Relaxed structures from a DFT study of the gas-phase silylation Rh(CH2CHCH2)3 + SiH4 → Rh(CH2CHCH2)2(SiH3) + CH3CHCH2

They can include metastable forms and fragments. Learned potentials proposed many of the starting structures.

The products' complex (9 C, 19 H, 1 Rh and 1 Si atoms, singlet), relaxed in ωB97X-D3(BJ):
30
pbc="F F F"
Rh -0.252 0.28 -0.046
C -0.66 1.451 1.727
H 0.096 1.35 2.512
H -1.003 2.481 1.589
C -1.62 0.396 1.581
H -2.639 0.611 1.249
C -1.142 -0.923 1.579
H -1.828 -1.733 1.314
H -0.289 -1.197 2.205
C -0.351 -1.392 -1.471
H -1.172 -2.061 -1.194
H -0.406 -0.971 -2.477
C 0.884 -1.494 -0.835
H 1.747 -1.076 -1.361
C 1.222 -2.587 0.149
H 1.726 -3.407 -0.39
H 0.32 -2.998 0.622
C -1.878 1.199 -1.489
H -2.845 1.54 -1.11
H -1.915 0.468 -2.296
C -0.756 2.006 -1.282
H -0.873 2.914 -0.682
C 0.579 1.56 -1.55
H 0.77 0.941 -2.434
H 1.389 2.256 -1.312
Si 1.843 0.592 0.914
H 1.969 -0.11 2.233
H 2.158 2.025 1.205
H 1.909 -2.245 0.938
H 3.016 0.123 0.112
